Relaxed structures: amorphous Ta73Mg27 oxide

A learned potential made each cell by melting and quenching, and DFT then relaxed it at 0 K.

A cell of the glass, with its volume free (Mg9O69Ta24), relaxed in r2SCAN+rVV10:
102
Lattice="10.9938 0 0 0 10.9938 0 0 0 10.9938" pbc="T T T"
O 9.801 8.28 0.317
Mg 3.34 9.614 0.254
Ta 3.348 4.92 0.422
O 2.193 6.353 0.649
O 10.393 5.584 0.659
O 0.984 1.742 0.772
Ta 0.382 7.237 0.832
O 1.417 9.037 0.791
O 6.058 2.061 0.88
O 4.541 8.175 0.902
Ta 8.74 9.795 1.142
O 10.34 10.787 1.151
O 2.856 0.1 1.389
Mg 8.76 4.901 1.529
O 9.018 2.849 1.599
O 3.485 3.483 1.708
O 4.574 5.654 1.95
Ta 1.164 10.74 1.883
O 7.812 0.233 2.126
Mg 10.864 2.638 2.19
Ta 7.446 2.037 2.277
O 6.838 4.187 2.541
O 8.225 8.631 2.509
Ta 4.426 7.524 2.634
O 0.357 7.322 2.677
Ta 4.996 3.843 2.87
O 8.657 5.961 3.178
O 0.631 1.188 3.307
O 4.262 9.377 3.304
O 5.644 2.149 3.443
O 0.067 4.082 3.513
O 6.085 7.397 3.459
O 1.157 9.657 3.525
O 2.767 7.204 3.564
Ta 8.001 7.503 4.002
O 8.265 2.375 4.052
O 3.093 0.807 4.333
Mg 7.88 4.493 4.282
Ta 1.19 7.959 4.411
O 4.749 4.587 4.561
O 9.82 8.02 4.719
Ta 3.98 10.235 4.889
Ta 1.414 1.475 5.028
O 5.759 10.882 5.04
Ta 0.298 4.338 5.294
O 0.846 6.166 5.329
Mg 5.876 1.865 5.367
O 1.956 3.255 5.376
O 7.249 6.088 5.38
O 2.768 8.823 5.536
O 7.669 8.967 5.459
O 10.64 2.236 5.637
O 9.349 4.362 5.684
Ta 8.706 2.379 5.999
O 6.976 3.483 5.984
O 7.64 0.821 6.202
Ta 5.517 5.421 6.199
O 4.664 7.017 6.24
O 0.534 8.422 6.442
O 1.594 0.287 6.455
Ta 9.398 8.836 6.506
O 10.127 10.575 6.513
O 4.377 1.683 6.643
O 4.759 9.645 6.76
Ta 6.625 10.293 6.845
Mg 8.404 5.485 7.033
O 4.295 4.441 7.342
O 9.525 7.037 7.327
O 0.249 4.868 7.492
Ta 0.549 6.7 7.641
Ta 3.634 8.194 7.562
O 2.446 6.712 7.659
O 6.537 5.71 7.816
O 7.839 9.151 7.831
O 8.992 2.414 7.868
Ta 0.664 10.271 7.866
Ta 3.782 2.747 7.97
O 1.957 2.536 8.193
O 6.235 0.28 8.388
O 2.296 9.394 8.373
O 10.313 9.122 8.534
O 8.627 4.894 8.886
O 4.695 8.072 9.015
O 6.522 3.123 9.058
O 0.628 0.566 9.242
O 0.376 6.788 9.507
Mg 8.743 8.357 9.516
O 4.252 1.963 9.634
Ta 8.322 2.898 9.575
Mg 10.414 5.092 9.736
Ta 6.703 5.368 9.704
Ta 1.032 2.303 9.995
O 10.38 3.146 9.996
Ta 5.872 1.071 10.188
O 7.197 7.075 10.183
O 7.915 1.235 10.307
O 4.837 5.15 10.262
O 2.129 3.899 10.371
Mg 5.902 8.634 10.474
O 7.631 9.616 10.677
O 5.047 10.498 10.673
O 7.674 4.337 10.99

A cell of the glass, with its volume free (Mg9O69Ta24), relaxed in r2SCAN+rVV10:
102
Lattice="10.8974 0 0 0 10.8974 0 0 0 10.8974" pbc="T T T"
O 8.647 9.674 0.149
O 1.987 0.349 0.178
O 0.275 6.131 0.429
O 2.5 7.185 0.363
Ta 0.237 10.638 0.397
O 2.593 3.21 0.828
O 7.213 2.183 0.916
Ta 7.78 8.056 0.929
O 4.481 0.957 1.023
Mg 3.485 10.139 0.993
O 0.452 8.963 1.145
O 4.333 5.595 1.231
Ta 9.463 5.483 1.294
O 10.403 0.923 1.649
Ta 1.187 7.203 1.825
O 7.857 6.339 1.859
Ta 5.697 1.806 2.25
O 4.812 3.41 2.155
Mg 8.585 1.474 2.284
Mg 4.41 7.262 2.34
O 6.102 8.398 2.358
O 2.961 8.701 2.374
O 9.336 3.942 2.485
Ta 2.977 4.124 2.49
O 2.284 5.889 2.702
O 10.495 6.322 2.719
O 8.614 8.838 2.734
O 6.892 0.121 2.831
O 1.313 3.165 2.873
O 2.201 0.367 2.958
O 7.199 2.537 3.443
Ta 0.632 1.523 3.571
O 0.9 8.056 3.663
Ta 7.087 9.369 3.689
O 4.779 1.471 3.958
O 9.635 1.752 4.036
O 4.819 6.324 3.952
Ta 2.095 9.604 3.95
Ta 8.506 3.689 4.193
O 7.323 5.125 4.183
Mg 10.019 9 4.16
O 0.275 10.505 4.154
O 3.421 3.741 4.293
Mg 0.159 6.33 4.683
O 3.811 9.661 4.87
O 6.691 7.914 5.126
O 1.251 2.002 5.24
O 9.942 4.762 5.176
O 8.301 9.845 5.216
Ta 5.951 5.924 5.279
Ta 4.312 2.493 5.465
O 9.76 7.613 5.498
O 5.619 3.962 5.771
O 1.708 5.887 5.754
Mg 8.99 0.891 5.944
O 1.612 9.231 5.943
O 8.451 2.921 6.038
O 3.234 0.992 6.287
Ta 8.2 7.91 6.488
O 5.746 1.662 6.584
O 7.703 6.071 6.577
O 4.536 6.031 6.671
Ta 3.263 9.912 6.736
O 3.021 3.369 6.887
O 10.707 0.649 6.976
Ta 2.858 5.263 6.97
Ta 9.735 4.426 7.093
Ta 1.394 1.649 7.186
Mg 6.894 3.301 7.159
O 0.278 3.312 7.385
O 5.115 10.061 7.504
O 7.84 0.445 7.642
Mg 0.325 9.638 7.668
O 3.594 8.274 7.816
O 10.215 6.005 7.861
O 6.79 8.05 7.916
O 9.214 9.026 7.912
O 2.013 10.724 7.965
Ta 5.921 0.809 8.272
O 8.398 3.899 8.393
O 2.277 5.86 8.666
O 6.468 2.505 8.979
O 0.947 8.233 9.047
Ta 5.431 8.61 9.02
O 1.787 2.18 9.086
O 4.309 1.031 9.246
Ta 8.623 10.467 9.202
O 4.682 6.691 9.4
Mg 10.494 6.85 9.536
Ta 2.636 7.617 9.457
O 6.595 10.269 9.534
O 10.593 10.519 9.506
O 4.142 3.673 9.793
O 8.811 1.368 9.881
Ta 7.961 3.076 10.187
O 3.839 9.13 10.178
Ta 3.105 2.017 10.355
Ta 5 5.155 10.481
O 6.766 4.664 10.598
O 8.978 7.033 10.747
O 6.338 8.004 10.673
O 9.417 4.092 10.831
